Relaxed surfaces of In4BiTe2 (I41/amd)

Miller indices refer to the conventional cell with roughly a = 9.9 Å, c = 9.7 Å. A slab's termination, or an adsorbate's site, needn't be the most stable one. Unless it was free, the lattice is the bulk crystal's, which may come from another functional.

A (101) slab with Te beyond the crystal's formula (Bi4In16Te9), relaxed in r2SCAN+rVV10:
29
Lattice="8.3793 0 0 -2.7599 7.9117 0 0 0 28.1224" pbc="T T F"
Te 3.298 0.633 7.085
Bi 4.445 5.77 8.214
In -0.747 3.506 8.673
In 3.258 3.036 8.771
In -1.744 7.792 8.771
In 2.181 7.378 9.101
Te 5.466 2.033 10.575
Te -0.07 6.037 10.575
Te 1.179 2.139 10.729
In 5.335 5.138 11.171
In 3.581 0.433 12.432
In 7.65 1.288 12.96
In 1.354 4.22 12.96
Bi 3.459 6.47 13.216
Te 6.9 4.027 14.061
Bi 1.961 1.583 14.906
In 4.066 3.833 15.162
In -2.23 6.766 15.162
In 1.84 7.621 15.691
In 0.085 2.915 16.951
Te 4.241 5.915 17.394
Te 5.49 2.017 17.548
Te -0.046 6.02 17.548
In 3.239 0.675 19.022
In 7.164 0.262 19.351
In 6.167 4.547 19.449
In 2.162 5.017 19.351
Bi 0.975 2.283 19.909
Te 2.122 7.42 21.037

A (101) slab with Bi beyond the crystal's formula (Bi10In36Te18), relaxed in r2SCAN+rVV10:
64
Lattice="9.7043 0 0 0 13.663 0 0 0 30.564" pbc="T T F"
In 0.813 8.219 7.482
In 4.039 8.219 7.482
Bi 7.278 8.07 7.81
Te 7.278 4.129 8.444
Te 2.426 10.795 8.474
Bi 7.278 13.204 9.398
Bi 2.426 6.147 9.568
In 5.55 6.142 9.705
In 9.006 6.142 9.705
In 2.426 2.615 9.849
In 7.278 10.142 9.793
In 0.507 12.523 9.932
In 4.345 12.523 9.932
In 7.278 2.293 10.666
In 2.426 8.79 11.048
Te 5.055 10.263 11.793
Te 9.502 10.263 11.793
Te 2.426 0.097 11.865
Te 0.08 3.506 11.863
Te 4.772 3.506 11.863
Te 7.278 6.743 12.125
In 7.278 12.281 12.469
In 2.426 5.211 12.634
In 2.426 11.071 13.528
In 7.278 4.12 13.712
In 0.581 1.413 14.01
In 4.272 1.413 14.01
In 5.498 8.168 14.12
In 9.058 8.168 14.12
Bi 2.426 7.737 14.297
Bi 7.278 0.812 14.565
Te 2.426 3.5 15.305
Te 7.278 10.407 15.259
Bi 2.426 13.096 15.999
Bi 7.278 6.171 16.267
In 0.646 5.74 16.444
In 4.206 5.74 16.444
In 5.433 12.495 16.554
In 9.124 12.495 16.554
In 2.426 9.787 16.852
In 7.278 2.837 17.036
In 7.278 8.697 17.93
In 2.426 1.627 18.095
Te 2.426 7.164 18.439
Te 7.278 0.147 18.699
Te 4.932 10.401 18.701
Te 9.624 10.401 18.701
Te 0.203 3.645 18.771
Te 4.649 3.645 18.771
In 7.278 5.117 19.516
In 2.426 11.614 19.898
In 5.359 1.385 20.632
In 9.197 1.385 20.632
In 7.278 11.292 20.715
In 2.426 3.766 20.771
In 0.698 7.766 20.859
In 4.154 7.766 20.859
Bi 7.278 7.76 20.996
Bi 2.426 0.703 21.166
Te 7.278 3.113 22.09
Te 2.426 9.778 22.12
Bi 2.426 5.837 22.754
In 5.665 5.688 23.082
In 8.891 5.688 23.082
